Relaxed structures from a DFT study of these cases:
- an O vacancy with added 2 H near the interface of amorphous SiO2 on amorphous InGaZnO4 (model 2)
- an O vacancy near the interface of amorphous SiO2 on amorphous InGaZnO4 (model 2)

They can include metastable forms and reference structures, such as a clean host or a free molecule. Learned potentials proposed many of the starting structures, and made any amorphous part.

A periodic cell (Ga20H2In20O149Si35Zn20, charge +4), relaxed in r2SCAN:
246
Lattice="11 0 0 0 11 0 0 0 26.7144" pbc="T T T"
O 4.738 3.138 0.013
In 8.279 5.749 0.002
O 1.307 6.978 0.078
In 10.923 9.196 0.085
Zn 8.988 1.238 0.219
O 6.981 1.462 0.24
Zn 10.736 3.517 0.529
O 7.219 3.958 0.609
O 6.589 6.889 0.676
Zn 5.822 0.116 0.845
O 6.755 9.468 0.852
Zn 2.843 7.746 1.1
Ga 2.518 10.594 1.094
O 9.674 10.661 1.057
O 9.85 7.97 1.408
Zn 0.025 6.433 1.632
Zn 2.401 2.578 1.666
O 3.883 6.332 1.745
O 4.206 0.086 1.78
O 1.556 9.143 1.806
O 9.628 2.49 1.852
O 1.065 4.177 1.89
O 9.171 5.439 2
O 1.584 0.9 2.177
In 8.442 9.326 2.234
Zn 10.524 0.753 2.507
In 7.952 3.495 2.618
In 5.707 6.67 2.578
O 3.429 3.343 3.063
In 2.764 5.316 3.192
O 1.162 6.739 3.233
O 7.466 7.726 3.33
Ga 4.552 10.218 3.41
O 6.675 2.09 3.481
In 0.133 3.521 3.607
O 6.857 5.136 3.613
Ga 8.592 6.191 3.609
Ga 1.626 8.524 3.618
O 8.921 10.859 3.648
O 3.551 8.69 3.721
O 6.36 10.19 3.7
Zn 4.814 2.349 3.864
Zn 1.886 0.749 4.246
O 9.308 4.11 4.328
O 3.843 0.594 4.437
O 0.151 1.63 4.361
O 4.439 6.175 4.445
Ga 7.351 0.663 4.461
O 0.927 9.928 4.641
O 1.629 4.533 5.089
O 9.496 6.78 5.121
Zn 6.904 8.72 5.058
Zn 10.052 0.071 5.246
Ga 5.849 5.152 5.298
Ga 3.791 7.649 5.505
O 4.798 3.543 5.61
O 1.879 7.731 5.637
O 8.591 1.388 5.867
O 6.702 6.772 5.934
In 0.447 6.212 6.02
O 5.059 8.96 5.989
O 6.181 0.789 6.112
Ga 2.913 3.488 6.051
O 8.295 9.55 6.195
O 2.424 1.711 6.327
In 9.309 3.271 6.271
In 4.265 10.967 6.425
O 7.27 4.326 6.52
Ga 8.343 6.117 6.541
Ga 1.104 9.403 6.495
Zn 6.318 2.613 6.742
O 0.01 10.908 6.954
O 9.848 5.184 7.123
O 4.164 6.598 7.126
Zn 7.768 0.236 7.334
O 2.686 9.85 7.324
Ga 0.907 1.425 7.433
Zn 5.798 7.657 7.486
O 10.886 2.93 7.599
O 10.899 8.293 7.566
Ga 9.083 8.784 7.652
O 3.124 3.917 7.834
O 1.315 6.052 8.073
O 8.187 7.174 8.136
H 6.666 4.811 8.289
Ga 3.101 5.719 8.27
O 4.51 0.581 8.481
O 7.292 1.98 8.515
Zn 3.379 2.224 8.778
Zn 10.983 4.629 8.769
O 8.29 9.963 8.883
O 5.443 8.692 9.008
O 1.705 1.336 9.127
O 6.61 5.234 9.173
Ga 0.621 7.585 9.247
In 3.598 9.653 9.177
Ga 8.538 6.028 9.658
O 9.912 1.41 9.814
O 10.377 6.359 9.815
O 2.467 7.848 9.839
Ga 8.498 2.553 9.864
In 5.879 1.184 9.958
O 3.661 5.436 10.125
O 4.672 2.858 10.152
Zn 9.644 10.546 10.215
O 9.008 4.267 10.263
Ga 5.366 4.521 10.348
Ga 0.579 1.959 10.418
In 6.914 8.887 10.403
O 10.967 9.043 10.476
O 0.754 3.866 10.591
O 3.285 10.536 11.019
O 7.919 7.084 11.071
Ga 2.425 4.364 11.223
O 7.44 2.012 11.3
O 5.946 10.596 11.302
Ga 3.477 7.178 11.354
O 8.508 9.742 11.664
In 1.426 9.961 11.69
H 3.535 2.316 11.829
O 5.224 7.842 11.812
O 0.525 0.889 11.901
O 2.666 2.709 11.991
Zn 10.171 4.724 11.968
O 5.904 4.759 12.059
In 9.669 8.058 12.192
O 2.763 5.677 12.481
O 10.821 6.419 12.61
O 2.721 8.35 12.62
In 7.388 0.297 12.686
In 4.339 9.794 12.721
Zn 7.116 3.375 12.805
In 6.696 6.521 12.796
O 8.495 4.603 13.456
Zn 1.3 7.154 13.511
O 0.355 9.108 13.454
In 1.204 1.904 13.586
O 6.103 1.999 13.634
O 10.669 3.356 13.668
O 2.333 10.884 13.746
O 8.22 7.572 13.785
O 8.895 0.63 13.936
O 5.665 10.582 14.127
In 3.503 5.203 14.382
O 5.327 6.339 14.46
Si 1.185 10.032 14.541
O 2.498 3.281 14.619
Si 9.478 3.954 14.644
Si 5.651 1.061 14.873
O 0.184 0.228 15.033
O 2.219 6.647 15.21
Si 9.549 10.943 15.204
Si 8.296 8.057 15.35
O 9.217 9.372 15.347
O 4.194 1.442 15.469
O 8.512 2.951 15.479
O 4.155 8.344 15.713
O 10.128 4.91 15.807
Si 5.426 7.347 15.78
O 6.738 8.254 15.77
O 1.66 9.152 15.787
Si 3.309 2.695 15.909
O 6.662 1.186 16.12
O 4.219 4.08 16.175
Si 2.643 7.929 16.162
O 8.9 7.038 16.408
O 9.168 0.64 16.59
Si 8.084 1.823 16.575
O 5.291 6.339 17.035
O 2.305 2.306 17.057
Si 9.597 5.766 17.108
Si 4.88 4.854 17.509
O 2.618 7.631 17.717
O 6.123 3.991 17.949
O 8.524 4.964 18.001
O 8.076 2.38 18.076
O 10.713 6.286 18.154
O 0.457 0.907 18.285
Si 1.73 1.902 18.514
Si 7.59 3.811 18.62
O 3.73 4.859 18.609
O 1.259 3.26 19.23
O 2.895 1.138 19.349
Si 2.652 7.976 19.308
O 9.868 9.814 19.283
Si 10.77 0.151 19.551
O 3.097 9.499 19.557
Si 10.924 6.626 19.748
O 1.195 7.611 19.873
Si 3.837 5.429 20.145
O 3.711 7.028 20.058
O 7.496 3.826 20.219
Si 2.626 10.848 20.317
O 9.839 1.191 20.388
O 9.723 7.469 20.444
O 0.142 5.223 20.547
O 1.03 10.763 20.516
Si 9.316 9.025 20.631
Si 1.234 4.026 20.653
O 5.29 5.13 20.701
O 2.673 4.703 20.977
O 7.727 9.062 20.988
Si 6.539 4.411 21.393
O 3.33 0.056 21.745
Si 9.374 0.617 21.838
O 0.983 2.894 21.784
O 9.87 10.022 21.854
O 7.759 0.539 21.972
O 7.335 5.521 22.221
O 5.611 9.9 22.218
Si 7.209 10.011 22.22
O 5.947 3.214 22.308
Si 4.397 10.708 22.894
O 10.026 1.557 22.978
Si 0.455 2.295 23.175
O 9.592 4.957 23.408
O 8.876 7.386 23.399
Si 8.25 5.885 23.487
O 5.013 1.046 23.57
Si 5.384 2.607 23.67
O 7.768 9.673 23.721
O 1.372 1.232 24.028
O 3.723 9.816 24.074
O 3.994 3.317 24.203
O 0.491 3.506 24.251
O 0.901 6.043 24.367
Si 8.841 8.66 24.39
Si 10.752 4.905 24.496
O 6.503 2.862 24.833
O 7.476 5.627 24.859
O 3.153 7.34 24.926
O 10.245 9.245 24.879
Si 3.956 8.722 25.227
O 5.547 8.412 25.362
Si 2.036 6.31 25.479
Si 1.159 1.28 25.635
Si 3.472 3.473 25.712
O 8.141 8.122 25.805
O 2.758 4.899 25.933
O 10.185 4.944 26.056
O 10.739 1.853 26.177
O 2.371 2.321 26.269
O 1.427 10.825 26.299
Si 6.354 2.908 26.437
Si 6.677 8.244 26.483
O 3.527 9.23 26.712

A periodic cell (Ga20H2In20O149Si35Zn20, charge +4), relaxed in r2SCAN:
246
Lattice="11 0 0 0 11 0 0 0 26.7144" pbc="T T T"
O 4.746 3.093 0.035
O 1.323 6.95 0.101
O 3.633 9.16 0.087
In 10.964 9.162 0.104
Zn 9.006 1.211 0.198
O 6.996 1.402 0.252
Zn 10.777 3.469 0.522
O 7.232 3.902 0.589
O 6.646 6.818 0.684
Zn 5.856 0.028 0.835
O 6.84 9.413 0.835
O 9.714 10.643 1.036
Zn 2.852 7.701 1.147
Ga 2.572 10.575 1.058
O 9.92 7.987 1.501
Zn 0.027 6.391 1.63
Zn 2.434 2.59 1.665
O 3.931 6.293 1.749
O 4.24 0.099 1.764
O 9.629 2.466 1.803
O 1.585 9.148 1.779
O 1.079 4.169 1.889
O 9.169 5.433 1.983
O 1.621 0.895 2.115
In 8.494 9.337 2.259
Zn 10.565 0.779 2.459
In 7.999 3.499 2.606
In 5.749 6.663 2.577
O 3.404 3.339 3.126
In 2.804 5.336 3.22
O 1.206 6.744 3.199
O 7.497 7.727 3.343
Ga 4.587 10.229 3.395
O 6.695 2.139 3.498
O 6.892 5.143 3.631
Ga 8.62 6.184 3.613
Ga 1.647 8.529 3.582
O 8.953 10.925 3.618
In 0.229 3.561 3.666
O 3.581 8.698 3.686
O 6.4 10.22 3.661
Zn 4.84 2.387 3.894
Zn 1.947 0.741 4.134
O 0.239 1.64 4.326
O 9.367 4.12 4.312
O 3.878 0.612 4.406
Ga 7.379 0.695 4.445
O 4.473 6.204 4.456
O 0.967 9.951 4.579
Zn 6.902 8.732 5.034
O 1.646 4.618 5.125
Zn 10.093 0.132 5.2
O 9.486 6.732 5.176
Ga 5.885 5.192 5.308
Ga 3.814 7.693 5.487
O 1.906 7.759 5.609
O 4.831 3.609 5.667
O 8.639 1.423 5.862
O 5.075 9.022 5.949
O 6.699 6.802 5.994
O 6.218 0.852 6.096
Ga 2.942 3.603 6.101
In 0.43 6.304 6.093
O 8.308 9.589 6.094
In 9.327 3.315 6.26
In 4.295 0.059 6.415
O 2.592 1.787 6.352
Ga 1.156 9.443 6.425
O 7.333 4.357 6.498
Ga 8.331 6.11 6.608
Zn 6.307 2.67 6.809
O 0.056 10.934 6.893
O 4.133 6.696 7.142
Zn 7.781 0.307 7.291
Ga 1.03 1.405 7.333
O 0.068 2.958 7.346
O 9.85 5.198 7.282
O 2.718 9.926 7.279
O 10.92 8.299 7.414
Zn 5.759 7.749 7.487
Ga 9.125 8.823 7.517
O 3.034 4.096 7.875
O 8.25 7.249 8.149
O 1.243 6.173 8.186
H 6.723 4.811 8.307
Ga 3.076 5.931 8.378
O 4.551 0.704 8.47
O 7.237 2.137 8.564
Zn 0.292 4.475 8.572
O 8.397 10.071 8.734
Zn 3.384 2.356 8.753
O 5.494 8.84 8.991
O 1.748 1.364 9.054
O 6.704 5.21 9.198
Ga 0.691 7.849 9.212
In 3.598 9.783 9.159
O 9.9 1.627 9.657
Ga 8.714 6.21 9.698
O 2.622 7.853 9.68
Ga 8.492 2.78 9.841
Zn 9.871 10.672 9.918
O 0.487 9.607 9.965
In 5.816 1.297 10.052
O 4.586 2.959 10.216
O 3.733 5.53 10.167
O 10.283 7.142 10.156
In 7.098 9.061 10.229
Ga 0.584 2.076 10.261
O 9.17 4.47 10.333
Ga 5.386 4.592 10.33
O 1.007 3.898 10.351
O 7.811 7.202 11.037
O 3.431 10.726 10.997
O 7.516 2.166 11.295
Ga 2.507 4.434 11.27
Ga 3.43 7.288 11.33
O 6.145 10.649 11.307
O 8.785 9.866 11.435
In 1.495 10.241 11.668
O 0.548 1.13 11.803
O 5.137 7.896 11.877
O 5.932 4.836 12.043
Zn 9.932 4.747 12.234
In 9.607 8.067 12.181
O 2.572 5.95 12.394
In 7.698 0.405 12.538
O 2.636 8.574 12.484
In 4.436 9.834 12.617
O 2.631 3.371 12.743
In 6.618 6.653 12.708
O 10.627 6.399 12.84
Zn 6.933 3.396 12.856
Zn 1.242 7.313 13.317
O 0.223 9.186 13.306
O 6.299 1.763 13.558
In 1.172 2.018 13.576
O 10.45 3.281 13.618
O 8.281 4.524 13.724
O 2.021 0.058 13.765
O 8.091 7.688 13.79
O 8.461 10.82 14.241
In 2.65 4.844 14.276
O 5.28 10.517 14.289
Si 0.968 10.061 14.504
O 5.688 6.144 14.667
Si 5.536 1.022 14.793
Si 9.34 3.757 14.752
H 6.28 5.44 14.985
O 4.138 1.814 15.09
O 1.959 6.589 15.098
O 10.898 0.033 15.224
O 1.853 3.123 15.248
Si 8.192 7.876 15.422
O 4.082 8.073 15.438
O 8.536 2.578 15.515
Si 9.362 10.53 15.504
O 1.664 9.11 15.585
O 9.353 8.927 15.779
O 10.075 4.641 15.912
Si 5.416 7.319 15.893
O 6.678 8.293 15.909
Si 3.196 2.671 16.048
Si 2.552 7.837 15.981
O 6.408 1.141 16.148
O 3.896 4.2 16.208
O 8.465 6.536 16.26
Si 7.884 1.576 16.643
O 8.838 0.292 16.809
Si 9.454 5.569 17.112
O 5.139 6.386 17.165
O 2.807 1.945 17.382
O 6.163 4.021 17.487
Si 4.792 4.833 17.471
O 2.575 7.628 17.553
O 10.516 6.358 18.035
O 7.841 2.216 18.113
O 8.575 4.73 18.158
O 0.568 0.842 18.376
Si 7.4 3.703 18.517
Si 1.866 1.797 18.685
O 3.964 4.654 18.813
O 1.351 3.238 19.184
Si 2.584 7.938 19.154
O 9.834 9.785 19.295
O 2.997 9.462 19.456
Si 10.777 0.086 19.589
Si 10.826 6.597 19.637
O 2.872 1.107 19.741
O 1.139 7.527 19.711
O 3.669 7.009 19.88
O 6.982 3.814 20.045
Si 3.807 5.453 20.236
O 9.85 1.144 20.413
O 0.032 5.158 20.372
O 9.692 7.441 20.432
Si 2.562 10.68 20.44
Si 1.175 4.027 20.592
Si 9.288 8.993 20.642
O 0.966 10.598 20.595
O 2.541 4.806 20.977
O 7.705 9.027 21.024
O 5.117 5.326 21.124
Si 6.408 4.427 21.424
O 0.922 2.904 21.74
Si 9.377 0.579 21.867
O 9.84 9.973 21.88
O 3.25 10.688 21.874
O 7.763 0.501 22.033
O 7.489 5.385 22.106
O 5.931 3.183 22.333
O 5.644 9.827 22.333
Si 7.236 9.963 22.287
O 10.045 1.526 22.994
Si 4.397 10.601 22.977
Si 0.475 2.278 23.154
O 9.69 4.925 23.374
Si 8.315 5.802 23.418
O 8.893 7.327 23.36
O 4.93 1.024 23.522
Si 5.356 2.563 23.676
O 7.825 9.615 23.778
O 1.405 1.208 23.991
O 3.994 3.31 24.222
O 0.559 3.475 24.246
O 3.783 9.792 24.233
O 0.958 6.016 24.385
Si 8.9 8.569 24.392
Si 10.816 4.873 24.492
O 6.482 2.762 24.842
O 7.512 5.516 24.77
O 10.309 9.13 24.889
O 3.211 7.286 24.992
Si 4.033 8.647 25.313
O 5.621 8.323 25.383
Si 2.071 6.273 25.52
Si 1.195 1.237 25.604
Si 3.484 3.44 25.733
O 8.216 7.989 25.809
O 2.769 4.859 25.99
O 10.219 4.898 26.041
O 10.775 1.804 26.154
O 2.39 2.281 26.264
O 1.491 10.777 26.253
Si 6.356 2.836 26.445
Si 6.757 8.17 26.495
In 8.284 5.654 26.647

A periodic cell (Ga20H2In20O149Si35Zn20, charge +4), relaxed in r2SCAN:
246
Lattice="11 0 0 0 11 0 0 0 26.7144" pbc="T T T"
O 4.681 3.13 0.038
O 1.266 7.008 0.061
O 3.55 9.166 0.095
In 10.92 9.178 0.07
Zn 8.942 1.222 0.201
O 6.937 1.453 0.246
Zn 10.707 3.493 0.508
O 7.165 3.961 0.585
O 6.641 6.883 0.679
Zn 5.816 0.078 0.86
O 6.794 9.461 0.86
O 9.664 10.653 1.024
Ga 2.511 10.588 1.061
Zn 2.763 7.705 1.185
O 9.842 7.971 1.405
Zn 2.362 2.61 1.641
Zn 10.979 6.414 1.628
O 3.942 6.325 1.711
O 4.179 0.131 1.761
O 9.566 2.486 1.798
O 1.494 9.194 1.784
O 1.027 4.192 1.852
O 9.12 5.454 1.973
O 1.551 0.923 2.114
In 8.476 9.318 2.259
Zn 10.507 0.803 2.438
In 7.943 3.553 2.579
In 5.748 6.693 2.556
O 3.348 3.346 3.095
O 1.296 6.788 3.052
In 2.814 5.35 3.169
O 7.451 7.738 3.387
Ga 4.528 10.261 3.389
O 6.655 2.167 3.486
In 0.196 3.621 3.641
O 6.856 5.174 3.624
Ga 1.559 8.563 3.586
O 8.917 10.924 3.604
Ga 8.664 6.204 3.676
O 3.506 8.746 3.679
O 6.338 10.256 3.663
Zn 4.793 2.407 3.869
Zn 1.885 0.79 4.114
O 0.186 1.713 4.342
O 9.331 4.22 4.266
O 3.813 0.647 4.409
Ga 7.341 0.713 4.414
O 4.442 6.237 4.441
O 0.909 10.018 4.58
O 9.797 7.03 4.814
Zn 6.861 8.734 5.02
O 1.582 4.666 5.096
Zn 10.073 0.163 5.173
Ga 5.835 5.172 5.256
Ga 3.727 7.722 5.429
O 4.725 3.617 5.609
O 1.819 7.816 5.569
O 8.59 1.421 5.821
O 5.029 9.033 5.909
In 0.283 6.361 6.031
O 6.16 0.844 6.111
Ga 2.869 3.661 6.056
O 8.224 9.592 6.096
In 9.207 3.36 6.153
O 6.62 6.703 6.171
In 4.24 0.076 6.396
O 2.52 1.85 6.383
O 7.191 4.185 6.38
Ga 1.106 9.483 6.417
Zn 6.172 2.633 6.832
O 0.013 10.976 6.903
O 3.967 6.808 7.122
O 9.566 5.284 7.169
Zn 7.755 0.311 7.256
Ga 0.928 1.492 7.323
O 10.905 3.013 7.339
Ga 7.749 5.776 7.3
O 2.68 9.961 7.285
Zn 5.596 7.83 7.456
O 10.88 8.337 7.451
Ga 9.062 8.785 7.464
O 3.046 4.144 7.841
O 1.113 6.118 8.154
Ga 2.98 5.956 8.348
O 8.213 7.373 8.353
O 4.512 0.783 8.488
Zn 10.957 4.552 8.508
O 7.203 2.127 8.598
Zn 3.356 2.393 8.62
O 8.414 10.117 8.702
O 1.704 1.468 9.03
O 5.455 8.89 8.998
O 7.003 5.24 9.099
In 3.559 9.805 9.148
Ga 0.642 7.827 9.183
O 2.553 7.828 9.632
O 9.936 1.629 9.735
Ga 8.521 2.781 9.793
Ga 8.64 6.193 9.804
Zn 9.872 10.688 9.887
O 9.43 4.437 10.031
O 0.398 9.521 10.047
In 5.776 1.389 10.065
Ga 5.6 4.745 10.145
O 3.919 5.646 10.062
In 7.138 9.105 10.147
O 4.543 3.159 10.243
O 10.391 6.919 10.249
Ga 0.612 2.146 10.309
O 1.184 3.96 10.505
O 3.377 10.722 10.989
O 7.869 7.28 11.126
Ga 2.971 4.2 11.189
O 7.541 2.224 11.293
Ga 3.422 7.244 11.252
O 6.149 10.71 11.262
Zn 10.978 5.275 11.354
O 8.784 9.868 11.444
In 1.457 10.205 11.697
O 0.688 1.153 11.812
O 5.113 7.944 11.808
O 6.131 4.884 11.93
O 2.687 5.819 12.288
In 9.616 8.095 12.281
O 2.633 8.512 12.447
In 7.697 0.407 12.551
In 4.427 9.85 12.562
In 6.543 6.761 12.679
O 2.909 3.26 12.766
Zn 7.03 3.427 12.807
O 10.705 6.369 12.871
O 0.234 9.156 13.341
Zn 1.331 7.291 13.367
O 6.407 1.838 13.641
In 1.334 2 13.596
H 8.869 5.194 13.667
O 8.174 7.423 13.843
O 2.033 10.99 13.819
O 10.506 2.907 13.872
O 8.399 4.41 14.012
In 2.865 4.825 14.198
O 5.423 10.519 14.159
O 8.486 10.681 14.212
O 5.529 6.156 14.573
Si 0.967 10.017 14.564
Si 5.589 0.997 14.787
H 5.996 5.356 14.863
Si 9.531 3.506 14.969
O 4.136 1.672 15.079
O 2.138 6.544 15.078
O 1.995 3.194 15.227
O 10.884 10.933 15.315
Si 8.266 7.703 15.471
Si 9.347 10.412 15.514
O 4.145 8.142 15.572
O 1.664 9.02 15.604
O 8.531 2.486 15.706
O 9.396 8.798 15.76
Si 5.441 7.278 15.903
O 6.752 8.174 15.878
Si 3.292 2.641 16.035
Si 2.608 7.8 16.033
O 4.162 4.075 16.149
O 10.216 4.496 16.061
O 6.382 1.06 16.191
O 8.542 6.384 16.329
O 8.762 0.11 16.831
Si 7.853 1.432 16.753
O 5.287 6.268 17.124
Si 9.518 5.426 17.217
O 2.809 1.972 17.368
Si 4.844 4.755 17.512
O 2.6 7.57 17.6
O 6.13 3.909 17.877
O 10.52 6.282 18.137
O 7.806 2.027 18.237
O 8.631 4.534 18.201
O 0.571 0.829 18.347
O 3.729 4.747 18.64
Si 1.86 1.797 18.666
Si 7.485 3.531 18.703
O 1.326 3.222 19.194
Si 2.601 7.925 19.2
O 9.833 9.767 19.289
O 3.029 9.45 19.472
Si 10.781 0.071 19.567
O 2.874 1.097 19.709
Si 10.851 6.589 19.719
O 1.142 7.551 19.741
O 3.664 6.994 19.957
Si 3.809 5.407 20.142
O 7.317 3.626 20.28
O 9.864 1.148 20.375
Si 2.567 10.681 20.432
O 0.111 5.17 20.472
O 9.703 7.441 20.483
Si 1.223 3.997 20.62
O 0.97 10.579 20.564
O 5.264 5.178 20.723
Si 9.28 8.997 20.65
O 2.635 4.711 20.985
O 7.691 9.039 21.007
Si 6.461 4.379 21.427
O 0.953 2.867 21.747
Si 9.354 0.604 21.825
O 7.736 0.531 21.948
O 9.825 10.002 21.866
O 3.224 10.726 21.877
O 7.356 5.46 22.182
Si 7.204 10.002 22.247
O 5.806 3.239 22.349
O 5.612 9.865 22.304
O 10.001 1.556 22.957
Si 4.37 10.623 22.983
Si 0.436 2.285 23.154
O 9.618 4.981 23.37
O 8.83 7.39 23.355
O 4.904 1.042 23.539
Si 8.252 5.869 23.452
Si 5.278 2.593 23.696
O 7.794 9.696 23.743
O 1.35 1.221 24.003
O 3.904 3.316 24.23
O 0.489 3.502 24.218
O 3.747 9.813 24.23
O 0.916 6.039 24.354
Si 8.856 8.645 24.373
Si 10.762 4.906 24.473
O 6.414 2.827 24.842
O 7.481 5.594 24.82
O 10.277 9.194 24.848
O 3.176 7.307 24.965
Si 3.978 8.672 25.325
O 5.571 8.377 25.399
Si 2.02 6.314 25.497
Si 1.132 1.259 25.612
Si 3.413 3.474 25.744
O 8.17 8.1 25.79
O 2.705 4.896 25.987
O 10.184 4.928 26.025
O 10.708 1.826 26.144
O 2.319 2.315 26.27
O 1.44 10.804 26.256
Si 6.295 2.891 26.448
Si 6.722 8.237 26.495
In 8.277 5.719 26.682

A periodic cell (Ga20H2In20O149Si35Zn20, charge +4), relaxed in HSE06:
246
Lattice="11 0 0 0 11 0 0 0 26.7144" pbc="T T T"
O 4.722 3.132 0.009
O 1.327 6.958 0.067
In 10.899 9.244 0.073
Zn 8.966 1.257 0.203
O 6.947 1.446 0.23
Zn 10.735 3.522 0.536
O 7.2 3.935 0.615
O 6.613 6.873 0.664
Zn 5.802 0.069 0.802
O 6.768 9.443 0.844
O 9.658 10.685 1.047
Zn 2.851 7.757 1.064
Ga 2.515 10.599 1.081
O 9.885 8.029 1.432
Zn 0.031 6.472 1.616
Zn 2.404 2.591 1.673
O 4.205 0.057 1.775
O 9.588 2.494 1.813
O 3.909 6.372 1.757
O 1.574 9.148 1.791
O 1.06 4.159 1.904
O 9.167 5.469 1.982
O 1.598 0.906 2.165
In 8.45 9.346 2.228
Zn 10.517 0.795 2.484
In 7.964 3.504 2.628
In 5.734 6.673 2.563
O 3.432 3.373 3.068
In 2.791 5.343 3.18
O 1.196 6.749 3.207
O 7.465 7.744 3.316
Ga 4.547 10.23 3.418
O 6.683 2.119 3.501
In 0.178 3.556 3.647
O 6.874 5.155 3.606
Ga 8.596 6.219 3.588
Ga 1.635 8.535 3.601
O 8.911 10.867 3.643
O 3.545 8.71 3.745
O 6.351 10.206 3.71
Zn 4.814 2.367 3.876
Zn 1.887 0.744 4.231
O 0.158 1.646 4.324
O 9.332 4.099 4.314
O 4.447 6.19 4.444
O 3.847 0.603 4.452
Ga 7.351 0.675 4.455
O 0.937 9.928 4.633
O 1.632 4.561 5.099
O 9.496 6.769 5.11
Zn 6.902 8.732 5.055
Zn 10.06 0.101 5.229
Ga 5.859 5.17 5.285
Ga 3.784 7.658 5.504
O 4.809 3.572 5.611
O 1.868 7.736 5.643
O 8.591 1.408 5.858
O 6.701 6.774 5.937
In 0.452 6.228 6.045
O 5.057 8.964 5.99
O 6.184 0.799 6.115
Ga 2.926 3.52 6.053
O 8.296 9.553 6.196
O 2.414 1.757 6.319
In 9.307 3.289 6.259
In 4.285 10.962 6.429
O 7.292 4.335 6.508
Ga 8.344 6.119 6.532
Ga 1.116 9.423 6.49
Zn 6.334 2.625 6.734
O 0.034 10.936 6.929
O 9.861 5.2 7.106
O 4.138 6.626 7.136
Zn 7.784 0.246 7.319
O 2.699 9.866 7.326
Ga 0.906 1.46 7.422
Zn 5.777 7.664 7.485
O 10.85 2.938 7.603
O 10.908 8.327 7.577
Ga 9.086 8.78 7.64
O 3.146 3.945 7.831
O 1.307 6.065 8.093
O 8.189 7.175 8.127
H 6.649 4.823 8.306
Ga 3.091 5.737 8.285
O 4.511 0.594 8.481
O 7.294 1.989 8.525
Zn 3.385 2.244 8.769
Zn 10.954 4.655 8.786
O 8.31 9.967 8.87
O 5.444 8.722 9.005
O 1.697 1.391 9.115
O 6.586 5.245 9.183
In 3.598 9.667 9.18
Ga 0.611 7.61 9.259
Ga 8.522 6.052 9.67
O 9.904 1.428 9.84
O 10.354 6.397 9.808
O 2.462 7.86 9.84
Ga 8.494 2.571 9.871
In 5.883 1.203 9.95
O 3.644 5.439 10.142
O 4.68 2.863 10.165
Zn 9.661 10.552 10.205
O 8.995 4.29 10.26
Ga 0.57 1.988 10.411
Ga 5.349 4.534 10.366
In 6.94 8.932 10.357
O 10.982 9.064 10.496
O 0.74 3.885 10.613
O 3.268 10.534 11.02
O 7.882 7.124 11.062
Ga 2.39 4.409 11.247
O 7.442 2.017 11.302
O 5.957 10.61 11.276
Ga 3.425 7.209 11.371
O 8.505 9.755 11.647
H 3.557 2.392 11.717
In 1.413 9.989 11.728
O 5.17 7.871 11.804
O 0.572 0.925 11.89
O 2.729 2.782 12.024
Zn 10.121 4.73 12.047
O 5.946 4.792 12.056
In 9.64 8.077 12.206
O 2.743 5.722 12.496
O 10.796 6.449 12.606
O 2.699 8.398 12.636
In 7.382 0.308 12.675
In 4.348 9.797 12.679
Zn 7.12 3.392 12.821
In 6.611 6.601 12.77
O 8.582 4.478 13.509
Zn 1.264 7.192 13.536
O 0.332 9.122 13.47
In 1.295 1.907 13.575
O 6.146 1.979 13.637
O 10.742 3.273 13.727
O 8.183 7.536 13.781
O 2.244 10.939 13.798
O 8.788 0.421 14.046
O 5.614 10.586 14.099
In 3.473 5.232 14.406
O 5.294 6.355 14.464
O 2.519 3.329 14.638
Si 1.122 10.047 14.586
Si 9.547 3.832 14.704
Si 5.638 1.052 14.858
O 0.094 0.164 15.138
O 2.204 6.669 15.218
Si 9.493 10.792 15.309
O 4.183 1.471 15.423
Si 8.274 7.95 15.369
O 8.609 2.811 15.543
O 9.276 9.197 15.452
O 4.148 8.354 15.729
Si 5.41 7.354 15.789
O 6.729 8.247 15.768
O 1.66 9.158 15.797
Si 3.329 2.723 15.915
O 10.183 4.813 15.851
O 6.613 1.171 16.127
O 4.244 4.092 16.193
Si 2.638 7.942 16.172
O 8.763 6.828 16.38
Si 8.056 1.718 16.618
O 9.047 0.461 16.69
O 5.282 6.352 17.042
O 2.332 2.312 17.058
Si 9.609 5.675 17.123
Si 4.91 4.862 17.519
O 2.62 7.627 17.72
O 6.184 4.037 17.929
O 8.007 2.288 18.111
O 8.647 4.823 18.082
O 10.699 6.327 18.123
O 0.476 0.914 18.275
Si 1.754 1.899 18.507
Si 7.606 3.745 18.646
O 3.775 4.845 18.631
O 1.289 3.25 19.232
O 2.918 1.125 19.33
Si 2.661 7.97 19.308
O 9.896 9.816 19.266
Si 10.79 0.152 19.537
O 3.109 9.49 19.553
Si 10.926 6.633 19.72
O 1.204 7.604 19.863
O 3.719 7.026 20.057
O 7.465 3.771 20.236
Si 3.848 5.43 20.159
Si 2.644 10.843 20.302
O 9.858 1.189 20.37
O 9.736 7.477 20.426
O 0.146 5.222 20.501
O 1.05 10.768 20.499
Si 1.239 4.034 20.642
Si 9.334 9.032 20.606
O 5.288 5.135 20.741
O 2.669 4.716 20.976
O 7.745 9.07 20.955
Si 6.534 4.392 21.405
O 3.35 0.052 21.727
Si 9.389 0.617 21.815
O 0.978 2.918 21.783
O 9.882 10.025 21.829
O 7.777 0.538 21.95
O 7.353 5.499 22.21
O 5.636 9.905 22.185
Si 7.232 10.011 22.192
O 5.941 3.201 22.32
Si 4.418 10.695 22.869
O 10.034 1.557 22.956
Si 0.454 2.302 23.166
O 9.6 4.96 23.406
O 8.875 7.379 23.384
Si 8.256 5.879 23.474
O 5.02 1.026 23.567
Si 5.379 2.588 23.674
O 7.783 9.666 23.692
O 1.365 1.24 24.021
O 3.751 9.784 24.032
O 3.986 3.29 24.197
O 0.481 3.502 24.25
O 0.906 6.033 24.363
Si 8.845 8.652 24.371
Si 10.753 4.904 24.496
O 6.488 2.854 24.84
O 7.476 5.623 24.839
O 3.161 7.33 24.911
O 10.244 9.232 24.87
Si 3.967 8.71 25.202
O 5.553 8.393 25.366
Si 2.045 6.302 25.466
Si 1.151 1.294 25.625
Si 3.467 3.465 25.7
O 8.149 8.119 25.787
O 2.774 4.897 25.913
O 10.178 4.944 26.049
O 10.736 1.862 26.169
O 2.364 2.327 26.261
O 1.417 10.84 26.293
Si 6.333 2.891 26.441
Si 6.694 8.225 26.472
In 8.258 5.695 26.694
O 3.527 9.244 26.67
